Relaxed point defects in SnGa3MgP5 (P1)

Each is one defect in a periodic cell, named by the atoms that it adds and removes. Nearby atoms may have rearranged, and its site needn't be the most stable one. Unless it was free, the lattice is the bulk crystal's, which may come from another functional.

Sn in place of one Ga atom (Ga53Mg18P90Sn19, charge +1), relaxed in r2SCAN:
180
Lattice="12.7154 -6.4626 -6.4994 -6.0047 -12.9605 6.4985 -8.239 -6.4861 -12.9943" pbc="T T T"
P 4.576 -12.857 -16.97
Mg 3.004 -14.712 -16.267
Ga 0.015 -12.092 -16.248
Ga 3.655 -10.81 -16.236
P -1.444 -19.737 -13.873
P 2.176 -18.483 -13.889
P -3.676 -13.259 -13.872
P -0.014 -12.129 -13.851
P 3.572 -10.747 -13.872
P -0.662 -15.951 -13.727
P 2.942 -14.753 -13.735
P -2.887 -9.501 -13.72
Sn -1.54 -25.883 -12.984
Mg -0.852 -22.013 -12.991
Sn -3.783 -19.406 -12.987
Ga -0.009 -18.085 -13.021
Mg -3.042 -15.531 -13.004
Ga 0.757 -14.211 -12.991
Sn -6.007 -12.926 -12.994
Sn 4.474 -12.898 -12.983
Ga -2.182 -11.639 -13.034
Ga 1.416 -10.45 -12.957
Mg -5.266 -9.079 -13.002
Ga 3.675 -16.866 -12.945
P -4.507 -23.452 -10.605
P 0.038 -18.189 -10.617
P -6.736 -16.992 -10.607
P 3.737 -16.965 -10.599
P 0.692 -14.179 -10.619
P -2.182 -11.72 -10.622
P -8.974 -10.496 -10.613
P 1.5 -10.495 -10.605
P -1.546 -7.71 -10.62
P -0.934 -21.986 -10.475
P -3.668 -19.35 -10.474
P -3.17 -15.516 -10.48
P -5.897 -12.865 -10.477
P 4.575 -12.859 -10.473
P -5.403 -9.043 -10.479
P 5.072 -9.032 -10.475
Mg -5.239 -21.207 -9.763
Ga -8.222 -18.588 -9.758
Mg -7.454 -14.734 -9.824
Mg 3.006 -14.71 -9.76
Ga -10.477 -12.087 -9.803
Mg 0.77 -8.25 -9.76
Sn 1.399 -22.487 -9.706
Ga -1.489 -19.797 -9.73
Ga 2.231 -18.525 -9.723
Ga -4.574 -17.298 -9.742
Sn -0.814 -15.959 -9.732
Ga -3.713 -13.323 -9.747
Ga 6.757 -13.318 -9.739
Ga 0.02 -12.094 -9.748
Ga -6.814 -10.818 -9.747
Ga 3.661 -10.809 -9.738
Sn -3.043 -9.502 -9.735
Sn 7.431 -9.487 -9.74
Ga -5.961 -6.862 -9.733
Ga -2.214 -5.636 -9.736
P -11.925 -19.768 -7.373
P -1.431 -19.742 -7.37
P -8.251 -18.631 -7.356
P -4.648 -17.256 -7.373
P -3.654 -13.263 -7.377
P 6.795 -13.257 -7.375
P -0.01 -12.134 -7.352
P -6.907 -10.767 -7.376
P 3.571 -10.757 -7.373
P -5.914 -6.788 -7.37
P 4.559 -6.778 -7.37
P 2.216 -18.604 -7.338
P -11.214 -16.088 -7.262
P -7.406 -14.822 -7.276
P -2.25 -5.667 -7.344
P 1.584 -22.461 -7.202
P -5.298 -21.267 -7.234
P -0.652 -15.975 -7.219
P 2.937 -14.779 -7.233
P -2.89 -9.505 -7.219
P 7.587 -9.491 -7.224
P 0.701 -8.307 -7.232
P 11.175 -8.292 -7.236
Mg -0.797 -22.013 -6.493
Ga -7.476 -20.722 -6.494
Ga 2.994 -20.699 -6.494
Sn -3.761 -19.419 -6.483
Ga -10.414 -18.189 -6.516
Ga 0.045 -18.113 -6.523
Ga 3.65 -16.917 -6.456
Mg -3.026 -15.541 -6.498
Sn -9.717 -14.234 -6.504
Ga 0.757 -14.223 -6.495
Sn -5.958 -12.892 -6.476
Sn 4.464 -12.916 -6.491
Ga -2.17 -11.636 -6.527
Ga 8.287 -11.633 -6.55
Ga 1.417 -10.449 -6.461
Mg -5.264 -9.059 -6.503
Mg 5.207 -9.053 -6.51
Ga -1.479 -7.757 -6.491
Ga 8.992 -7.738 -6.499
Sn 2.227 -6.446 -6.487
Ga -4.416 -5.179 -6.521
Ga -0.818 -3.984 -6.454
Ga -6.789 -16.998 -6.445
P 2.924 -20.653 -4.123
P -10.423 -18.22 -4.112
P 0.044 -18.197 -4.117
P -6.741 -16.992 -4.101
P 3.73 -16.97 -4.104
P 0.687 -14.18 -4.123
P -2.187 -11.722 -4.116
P 8.273 -11.704 -4.135
P 1.496 -10.495 -4.107
P -1.548 -7.707 -4.117
P 8.929 -7.688 -4.126
P -4.424 -5.251 -4.114
P 6.051 -5.234 -4.123
P -0.741 -4.022 -4.102
P -3.668 -19.352 -3.972
P -3.171 -15.519 -3.98
P 7.285 -15.502 -3.99
P -9.782 -14.194 -3.992
P -5.902 -12.869 -3.969
P 4.567 -12.863 -3.977
P -5.405 -9.044 -3.981
P 5.065 -9.029 -3.987
P 2.333 -6.389 -3.973
Mg 3 -14.722 -3.266
Ga 0.018 -12.099 -3.253
Sn 7.423 -9.475 -3.253
Mg 0.767 -8.248 -3.262
Mg -1.47 -1.773 -3.268
Ga -1.484 -19.805 -3.235
Ga 2.247 -18.572 -3.25
Ga -4.57 -17.301 -3.237
Ga 5.889 -17.293 -3.244
Sn -0.81 -15.972 -3.239
Mg -7.42 -14.748 -3.233
Ga -3.713 -13.332 -3.238
Ga 6.749 -13.308 -3.247
Ga -6.812 -10.815 -3.233
Ga 3.659 -10.81 -3.246
Sn -3.046 -9.498 -3.238
Ga 4.518 -6.838 -3.244
Ga -2.221 -5.625 -3.249
Ga 1.423 -4.339 -3.244
Sn 5.192 -3.013 -3.243
P 2.213 -18.612 -0.854
P -4.671 -17.246 -0.873
P 5.794 -17.244 -0.879
P -3.68 -13.269 -0.874
P -0.013 -12.14 -0.857
P -6.913 -10.773 -0.871
P 3.573 -10.759 -0.878
P 1.332 -4.284 -0.878
P -2.254 -5.663 -0.849
P -0.655 -15.979 -0.724
P -7.537 -14.795 -0.72
P 2.938 -14.784 -0.736
P -2.889 -9.506 -0.718
P 0.704 -8.308 -0.728
Ga 0.046 -18.118 -0.035
Ga 3.642 -16.933 0.037
Mg -3.032 -15.544 -0.008
Ga 0.754 -14.23 -0.002
Sn -6.009 -12.929 0.013
Ga -2.182 -11.65 -0.049
Ga 1.418 -10.459 0.031
Mg -5.274 -9.067 -0.017
Ga -1.479 -7.752 0
Ga -0.822 -3.973 0.025
P 0.687 -14.182 2.372
P -2.187 -11.735 2.365
P -1.553 -7.703 2.39
P -3.171 -15.522 2.514
P -5.903 -12.875 2.525
Sn -3.072 -9.514 3.194
Ga -3.721 -13.336 3.253

Ga in place of one Mg atom (Ga55Mg17P90Sn18, charge +1), relaxed in r2SCAN:
180
Lattice="12.7154 -6.4626 -6.4994 -6.0047 -12.9605 6.4985 -8.239 -6.4861 -12.9943" pbc="T T T"
P 4.573 -12.86 -16.975
Mg 3.003 -14.719 -16.268
Ga 0.027 -12.094 -16.25
Ga 3.676 -10.803 -16.244
P -1.442 -19.74 -13.876
P -3.671 -13.263 -13.871
P -0.014 -12.133 -13.852
P 3.574 -10.755 -13.877
P 2.226 -18.616 -13.842
P -0.649 -15.981 -13.724
P 2.943 -14.779 -13.737
P -2.886 -9.493 -13.719
Sn -1.537 -25.882 -12.989
Mg -0.798 -22.014 -13.016
Sn -3.773 -19.401 -12.988
Ga 0.051 -18.121 -13.04
Ga 3.653 -16.924 -12.968
Mg -3.028 -15.54 -13.003
Ga 0.758 -14.225 -13.005
Sn 4.467 -12.915 -12.992
Ga -2.183 -11.635 -13.036
Ga 1.417 -10.452 -12.964
Mg -5.271 -9.067 -13.013
P -4.493 -23.451 -10.613
P 0.077 -18.216 -10.628
P -6.737 -16.984 -10.61
P 3.733 -16.959 -10.611
P 0.69 -14.175 -10.63
P -2.182 -11.704 -10.621
P -8.973 -10.505 -10.602
P 1.5 -10.496 -10.611
P -1.529 -7.661 -10.625
P -0.9 -21.976 -10.489
P -3.66 -19.343 -10.471
P -3.153 -15.52 -10.474
P -5.895 -12.871 -10.482
P 4.57 -12.859 -10.479
P -5.401 -9.04 -10.485
P 5.061 -9.018 -10.486
Mg -5.232 -21.205 -9.772
Mg -7.47 -14.73 -9.81
Mg 3 -14.707 -9.765
Ga -10.459 -12.106 -9.751
Ga 0.017 -12.094 -9.751
Sn 7.427 -9.485 -9.754
Mg 0.772 -8.252 -9.764
Sn 1.449 -22.461 -9.733
Ga -1.477 -19.795 -9.743
Ga -8.22 -18.577 -9.748
Ga 2.281 -18.563 -9.741
Ga -4.578 -17.291 -9.737
Sn -0.788 -15.979 -9.745
Ga -3.712 -13.321 -9.745
Ga 6.746 -13.339 -9.742
Ga -6.809 -10.823 -9.741
Ga 3.662 -10.805 -9.742
Sn -3.036 -9.471 -9.748
Ga -5.965 -6.86 -9.739
P -11.922 -19.75 -7.382
P -1.444 -19.736 -7.377
P 2.217 -18.6 -7.354
P -4.676 -17.242 -7.36
P -3.682 -13.267 -7.368
P 6.799 -13.259 -7.377
P -0.024 -12.136 -7.353
P -6.902 -10.777 -7.364
P 3.568 -10.758 -7.375
P -5.915 -6.792 -7.374
P 4.562 -6.777 -7.376
P -2.262 -5.668 -7.354
P -8.251 -18.609 -7.341
P -7.538 -14.793 -7.274
P 1.58 -22.462 -7.223
P -5.302 -21.267 -7.241
P -11.125 -15.979 -7.209
P -0.646 -15.977 -7.23
P 2.938 -14.776 -7.238
P -2.891 -9.5 -7.232
P 7.591 -9.493 -7.236
P 0.701 -8.306 -7.237
P 11.18 -8.3 -7.227
Mg -0.805 -22.01 -6.507
Ga -7.478 -20.704 -6.502
Ga 2.973 -20.695 -6.536
Sn -3.779 -19.408 -6.495
Ga -10.431 -18.128 -6.549
Ga 0.041 -18.115 -6.535
Ga -6.834 -16.906 -6.468
Ga 3.646 -16.915 -6.457
Mg -3.024 -15.543 -6.52
Ga -9.691 -14.239 -6.506
Ga 0.756 -14.223 -6.501
Sn -6.023 -12.95 -6.507
Sn 4.467 -12.915 -6.492
Ga -2.193 -11.64 -6.537
Ga 8.295 -11.635 -6.546
Ga 1.411 -10.454 -6.465
Mg -5.266 -9.066 -6.509
Mg 5.211 -9.055 -6.514
Ga -1.48 -7.761 -6.498
Ga 8.995 -7.74 -6.502
Sn 2.234 -6.454 -6.488
Ga -4.428 -5.179 -6.525
Ga -0.813 -3.996 -6.499
P 2.945 -20.666 -4.159
P -10.439 -18.213 -4.133
P 0.045 -18.202 -4.127
P 3.729 -16.969 -4.107
P -6.781 -16.869 -4.069
P -9.679 -14.211 -4.089
P 0.687 -14.178 -4.128
P -2.231 -11.732 -4.124
P 8.291 -11.71 -4.129
P 1.481 -10.5 -4.11
P -1.551 -7.704 -4.126
P 8.927 -7.694 -4.129
P -4.437 -5.261 -4.121
P 6.06 -5.235 -4.125
P -0.749 -4.005 -4.143
P -3.703 -19.326 -3.98
P -3.156 -15.517 -3.994
P 7.308 -15.511 -3.981
P 4.57 -12.862 -3.98
P -5.413 -9.086 -3.986
P 5.064 -9.032 -3.991
P 2.335 -6.386 -3.977
P -5.988 -12.973 -3.95
Ga 2.255 -18.584 -3.267
Ga 5.895 -17.293 -3.254
Mg 3.003 -14.717 -3.264
Ga -0.007 -12.104 -3.258
Mg 0.768 -8.248 -3.269
Ga -2.226 -5.616 -3.267
Ga 1.417 -4.332 -3.257
Ga -1.505 -19.789 -3.241
Ga -8.254 -18.556 -3.242
Ga -4.573 -17.259 -3.233
Sn -0.793 -15.976 -3.238
Ga -7.484 -14.737 -3.246
Ga -3.74 -13.361 -3.228
Ga 6.755 -13.315 -3.248
Ga -6.845 -10.846 -3.23
Ga 3.653 -10.813 -3.246
Sn -3.048 -9.498 -3.24
Sn 7.424 -9.486 -3.248
Ga 4.525 -6.841 -3.244
Sn 5.199 -3.012 -3.243
Mg -1.472 -1.778 -3.249
P 2.224 -18.614 -0.866
P -4.658 -17.243 -0.876
P 5.811 -17.24 -0.886
P -3.671 -13.269 -0.871
P -0.018 -12.139 -0.859
P -6.913 -10.762 -0.872
P 3.573 -10.757 -0.879
P -2.252 -5.662 -0.867
P 1.329 -4.284 -0.889
P -7.538 -14.789 -0.832
P -0.648 -15.979 -0.725
P 2.94 -14.779 -0.735
P -2.889 -9.506 -0.726
P 0.703 -8.308 -0.738
Ga 0.056 -18.12 -0.039
Ga 3.656 -16.928 0.027
Mg -3.02 -15.544 0.001
Ga 0.759 -14.225 0.001
Sn -5.999 -12.914 -0.013
Ga -2.175 -11.638 -0.03
Ga 1.418 -10.455 0.028
Mg -5.262 -9.061 -0.003
Ga -1.48 -7.751 -0.008
Sn 2.233 -6.442 -0.005
Ga -0.819 -3.985 0.035
P 0.688 -14.175 2.377
P -2.19 -11.719 2.383
P -1.553 -7.7 2.368
P -3.167 -15.519 2.515
P -5.917 -12.892 2.499
Ga -3.724 -13.332 3.245
Sn -3.046 -9.491 3.259

Ga in place of one Sn atom (Ga55Mg18P90Sn17, charge -1), relaxed in r2SCAN:
180
Lattice="12.7154 -6.4626 -6.4994 -6.0047 -12.9605 6.4985 -8.239 -6.4861 -12.9943" pbc="T T T"
P 4.57 -12.859 -16.964
Mg 3.01 -14.716 -16.259
Ga 0.032 -12.088 -16.247
P -1.433 -19.752 -13.866
P -3.673 -13.264 -13.867
P 3.574 -10.75 -13.874
P 2.225 -18.618 -13.839
P -0.014 -12.132 -13.848
P -0.649 -15.978 -13.719
P 2.942 -14.78 -13.729
P -2.887 -9.498 -13.716
Sn -1.53 -25.875 -12.976
Sn -3.762 -19.412 -12.978
Ga 0.056 -18.121 -13.025
Ga 3.652 -16.928 -12.954
Mg -3.027 -15.541 -13.001
Ga 0.761 -14.223 -12.995
Sn -6.008 -12.93 -12.983
Sn 4.474 -12.909 -13
Ga -2.182 -11.637 -13.03
Ga 1.424 -10.449 -12.96
Mg -5.268 -9.058 -12.995
Mg -0.779 -22.018 -12.943
P -4.487 -23.45 -10.601
P 0.051 -18.206 -10.617
P -6.737 -16.981 -10.599
P 3.728 -16.987 -10.6
P 0.689 -14.183 -10.619
P -2.188 -11.716 -10.617
P -8.979 -10.505 -10.601
P 1.495 -10.491 -10.602
P -1.558 -7.682 -10.614
P -3.648 -19.357 -10.467
P -3.168 -15.517 -10.479
P -5.905 -12.869 -10.469
P 4.569 -12.866 -10.478
P -5.409 -9.019 -10.474
P 5.078 -9.034 -10.499
P -0.806 -22.022 -10.435
Ga -2.296 -23.728 -9.755
Mg -5.228 -21.206 -9.764
Ga -1.451 -19.86 -9.752
Ga 2.262 -18.631 -9.77
Mg -7.474 -14.731 -9.752
Mg 3.007 -14.734 -9.769
Ga 0.017 -12.099 -9.751
Mg 0.757 -8.238 -9.768
Ga -5.938 -6.797 -9.753
Ga 1.43 -22.44 -9.737
Ga -8.226 -18.577 -9.734
Ga -4.57 -17.305 -9.739
Sn -0.806 -15.987 -9.743
Ga -3.718 -13.326 -9.739
Ga 6.759 -13.309 -9.747
Ga -10.455 -12.11 -9.736
Ga -6.811 -10.808 -9.738
Ga 3.666 -10.807 -9.75
Sn -3.051 -9.485 -9.746
Sn 7.434 -9.486 -9.744
P 1.59 -22.454 -7.352
P -11.913 -19.743 -7.362
P -1.438 -19.746 -7.375
P 2.225 -18.618 -7.36
P -4.672 -17.248 -7.371
P -3.681 -13.267 -7.37
P 6.802 -13.254 -7.376
P -6.905 -10.771 -7.368
P 3.572 -10.758 -7.377
P -5.911 -6.787 -7.377
P 4.566 -6.782 -7.373
P -2.262 -5.655 -7.359
P -8.272 -18.614 -7.338
P -0.018 -12.136 -7.35
P -5.305 -21.263 -7.23
P -11.135 -15.99 -7.228
P -0.654 -15.983 -7.223
P -7.557 -14.79 -7.225
P 2.939 -14.781 -7.234
P -2.89 -9.503 -7.225
P 7.59 -9.493 -7.222
P 0.7 -8.303 -7.234
P 11.184 -8.292 -7.236
Ga -4.44 -5.124 -6.567
Mg -0.744 -22.025 -6.542
Ga -7.485 -20.699 -6.489
Ga 2.957 -20.738 -6.529
Sn -3.764 -19.407 -6.492
Ga -10.438 -18.112 -6.477
Ga 0.057 -18.128 -6.544
Ga -6.829 -16.934 -6.455
Ga 3.65 -16.935 -6.468
Mg -3.033 -15.544 -6.508
Ga 0.754 -14.231 -6.5
Sn -6.019 -12.937 -6.486
Sn 4.468 -12.919 -6.494
Ga -2.19 -11.642 -6.533
Ga 8.295 -11.633 -6.534
Ga 1.415 -10.449 -6.464
Mg -5.271 -9.057 -6.509
Mg 5.212 -9.056 -6.506
Ga -1.489 -7.739 -6.509
Ga 9.001 -7.741 -6.499
Sn 2.231 -6.442 -6.494
Ga -0.829 -3.973 -6.471
Ga -9.742 -14.249 -6.44
P 2.923 -20.661 -4.141
P 0.05 -18.2 -4.124
P -10.474 -18.087 -4.08
P -6.747 -16.976 -4.103
P 3.736 -16.972 -4.109
P -9.875 -14.284 -4.086
P 0.689 -14.181 -4.123
P -2.192 -11.724 -4.119
P 8.294 -11.714 -4.12
P 1.499 -10.495 -4.106
P -1.547 -7.704 -4.129
P 8.931 -7.692 -4.123
P -4.429 -5.241 -4.138
P 6.06 -5.233 -4.119
P -0.741 -4.021 -4.11
P -3.668 -19.348 -3.974
P -3.168 -15.518 -3.982
P 7.311 -15.507 -3.991
P -5.918 -12.887 -3.969
P 4.575 -12.865 -3.977
P -5.407 -9.043 -3.982
P 5.074 -9.033 -3.982
P 2.339 -6.387 -3.977
Ga -8.282 -18.551 -3.268
Ga 2.256 -18.581 -3.259
Mg -7.537 -14.733 -3.28
Mg 3.006 -14.724 -3.265
Ga 0.014 -12.098 -3.251
Mg 0.767 -8.245 -3.268
Ga -2.231 -5.621 -3.26
Mg -1.476 -1.772 -3.271
Ga -1.482 -19.81 -3.246
Ga -4.587 -17.295 -3.245
Ga 5.901 -17.283 -3.239
Sn -0.809 -15.977 -3.241
Ga -3.73 -13.332 -3.239
Ga 6.76 -13.321 -3.238
Ga -6.82 -10.827 -3.246
Ga 3.663 -10.815 -3.24
Sn -3.047 -9.495 -3.245
Sn 7.436 -9.488 -3.241
Ga 4.524 -6.84 -3.241
Ga 1.422 -4.335 -3.243
Sn 5.197 -3.007 -3.239
P 2.224 -18.611 -0.856
P -4.67 -17.242 -0.875
P 5.818 -17.224 -0.871
P -3.678 -13.264 -0.872
P -0.016 -12.137 -0.852
P -6.904 -10.771 -0.876
P 3.576 -10.765 -0.872
P -2.251 -5.662 -0.857
P 1.337 -4.284 -0.874
P -0.652 -15.979 -0.722
P -7.546 -14.789 -0.738
P 2.942 -14.781 -0.734
P -2.885 -9.504 -0.727
P 0.705 -8.307 -0.736
Ga 0.055 -18.12 -0.035
Ga 3.661 -16.929 0.04
Mg -3.033 -15.539 -0.004
Ga 0.759 -14.226 0.003
Sn -6.018 -12.937 0.009
Ga -2.185 -11.645 -0.032
Ga 1.42 -10.455 0.04
Mg -5.267 -9.068 -0.011
Ga -1.479 -7.751 0.002
Ga -0.821 -3.977 0.037
P 0.691 -14.173 2.379
P -2.188 -11.719 2.378
P -1.547 -7.704 2.373
P -3.169 -15.514 2.521
P -5.906 -12.874 2.526
Ga -3.722 -13.321 3.267
Sn -3.046 -9.496 3.266

Mg in place of one Ga atom (Ga53Mg19P90Sn18, charge -1), relaxed in r2SCAN:
180
Lattice="12.7154 -6.4626 -6.4994 -6.0047 -12.9605 6.4985 -8.239 -6.4861 -12.9943" pbc="T T T"
P 4.565 -12.954 -16.964
Ga 3.695 -10.881 -16.252
Mg 2.989 -14.77 -16.249
Ga 0.029 -12.091 -16.249
P 2.23 -18.61 -13.861
P -3.671 -13.27 -13.866
P -0.011 -12.129 -13.85
P 3.58 -10.771 -13.877
P -1.446 -19.726 -13.849
P -0.652 -15.964 -13.735
P 2.938 -14.785 -13.72
P -2.883 -9.502 -13.718
Sn -1.538 -25.885 -12.977
Mg -0.789 -22.02 -13
Sn -3.803 -19.396 -12.975
Ga 0.071 -18.091 -13.032
Ga 3.658 -16.93 -12.956
Mg -3.029 -15.55 -12.993
Ga 0.755 -14.218 -12.99
Sn -6.006 -12.935 -12.984
Sn 4.468 -12.92 -12.983
Ga -2.179 -11.642 -13.03
Ga 1.426 -10.446 -12.964
Mg -5.262 -9.066 -13.002
P 0.115 -18.129 -10.664
P -4.483 -23.463 -10.596
P 3.775 -16.967 -10.603
P -6.795 -16.933 -10.601
P 0.69 -14.155 -10.616
P -2.182 -11.725 -10.617
P -8.975 -10.53 -10.611
P 1.513 -10.484 -10.605
P -1.527 -7.722 -10.62
P -0.902 -22.136 -10.512
P -3.771 -19.322 -10.505
P -3.167 -15.527 -10.473
P -5.896 -12.874 -10.469
P 4.576 -12.872 -10.467
P -5.394 -9.052 -10.479
P 5.076 -9.038 -10.467
Sn 1.423 -22.482 -9.757
Mg -5.233 -21.202 -9.77
Mg -1.476 -19.835 -9.753
Ga -8.223 -18.58 -9.752
Ga 2.258 -18.543 -9.764
Ga -4.628 -17.299 -9.762
Sn -0.789 -15.976 -9.752
Mg 3.001 -14.729 -9.767
Ga -10.467 -12.113 -9.751
Ga 0.027 -12.081 -9.753
Mg 0.782 -8.248 -9.755
Mg -7.495 -14.701 -9.749
Ga -3.709 -13.343 -9.742
Ga 6.762 -13.319 -9.737
Ga -6.81 -10.824 -9.741
Ga 3.669 -10.816 -9.736
Sn -3.037 -9.504 -9.74
Sn 7.433 -9.483 -9.736
Ga -5.95 -6.864 -9.742
Ga -2.21 -5.644 -9.75
P -11.919 -19.751 -7.366
P -8.251 -18.624 -7.352
P 2.21 -18.605 -7.355
P -4.677 -17.251 -7.38
P -3.673 -13.271 -7.372
P 6.802 -13.255 -7.37
P -0.014 -12.134 -7.353
P -6.901 -10.774 -7.373
P 3.571 -10.763 -7.368
P -5.913 -6.795 -7.371
P 4.564 -6.777 -7.371
P -1.441 -19.736 -7.271
P -2.249 -5.667 -7.349
P 1.583 -22.459 -7.231
P -5.285 -21.259 -7.231
P -11.123 -15.99 -7.227
P -0.65 -15.983 -7.226
P -7.539 -14.791 -7.222
P 2.935 -14.782 -7.232
P -2.885 -9.508 -7.221
P 7.593 -9.493 -7.218
P 0.703 -8.306 -7.226
P 11.181 -8.3 -7.24
Mg -0.799 -22.008 -6.498
Ga -7.465 -20.713 -6.5
Ga 2.98 -20.698 -6.511
Sn -3.756 -19.397 -6.462
Ga -10.418 -18.13 -6.534
Ga 0.039 -18.126 -6.501
Ga -6.817 -16.941 -6.458
Ga 3.649 -16.933 -6.469
Mg -3.032 -15.556 -6.517
Ga -9.723 -14.233 -6.487
Ga 0.745 -14.233 -6.501
Sn -6.006 -12.934 -6.487
Sn 4.466 -12.924 -6.485
Ga -2.183 -11.649 -6.532
Ga 8.293 -11.632 -6.528
Ga 1.413 -10.453 -6.46
Mg -5.265 -9.068 -6.508
Mg 5.21 -9.053 -6.513
Ga -1.48 -7.755 -6.492
Ga 9.003 -7.742 -6.495
Sn 2.231 -6.44 -6.491
Ga -4.423 -5.167 -6.537
Ga -0.825 -3.976 -6.458
P 2.922 -20.65 -4.129
P -10.405 -18.236 -4.125
P 0.06 -18.182 -4.092
P -6.749 -16.983 -4.099
P 3.739 -16.972 -4.112
P -9.804 -14.19 -4.116
P 0.688 -14.179 -4.123
P -2.184 -11.724 -4.118
P 8.282 -11.709 -4.119
P 1.494 -10.496 -4.108
P -1.541 -7.703 -4.117
P 8.93 -7.695 -4.123
P -4.428 -5.247 -4.121
P 6.056 -5.236 -4.116
P -0.745 -4.022 -4.101
P -3.164 -15.521 -3.984
P 7.306 -15.505 -3.977
P -5.9 -12.882 -3.97
P 4.572 -12.863 -3.972
P -5.386 -9.04 -3.983
P 5.063 -9.031 -3.993
P 2.338 -6.387 -3.975
P -3.681 -19.337 -3.944
Mg -7.492 -14.733 -3.27
Mg 3.003 -14.726 -3.272
Mg 0.774 -8.247 -3.268
Ga -2.228 -5.623 -3.25
Mg -1.477 -1.771 -3.27
Ga -1.486 -19.796 -3.245
Ga 2.258 -18.569 -3.24
Ga -4.586 -17.287 -3.231
Ga 5.898 -17.289 -3.241
Sn -0.807 -15.969 -3.226
Ga -3.716 -13.335 -3.242
Ga 6.755 -13.314 -3.217
Ga 0.018 -12.1 -3.246
Ga -6.791 -10.819 -3.246
Ga 3.657 -10.81 -3.243
Sn -3.034 -9.499 -3.237
Sn 7.423 -9.48 -3.248
Ga 4.523 -6.843 -3.24
Ga 1.419 -4.34 -3.24
Sn 5.188 -3.011 -3.241
P -4.673 -17.236 -0.864
P 5.807 -17.24 -0.878
P -3.679 -13.267 -0.875
P -6.902 -10.767 -0.877
P 3.56 -10.75 -0.886
P -2.256 -5.664 -0.853
P 1.338 -4.288 -0.873
P 2.226 -18.614 -0.846
P 2.937 -14.793 -0.752
P -0.015 -12.142 -0.849
P -0.66 -15.979 -0.71
P -7.545 -14.794 -0.736
P -2.886 -9.507 -0.72
P 0.699 -8.302 -0.742
Ga 0.055 -18.12 -0.03
Ga 3.656 -16.929 0.045
Mg -3.035 -15.537 0.004
Ga 0.764 -14.235 0.005
Sn -6.015 -12.931 0.004
Ga -2.183 -11.649 -0.033
Ga 1.41 -10.447 0.039
Mg -5.267 -9.066 0.001
Ga -1.48 -7.751 0.001
Ga -0.819 -3.982 0.032
P 0.682 -14.185 2.378
P -2.194 -11.732 2.377
P -1.565 -7.704 2.369
P -3.18 -15.521 2.525
P -5.91 -12.878 2.519
Ga -3.728 -13.33 3.263
Sn -3.047 -9.506 3.257
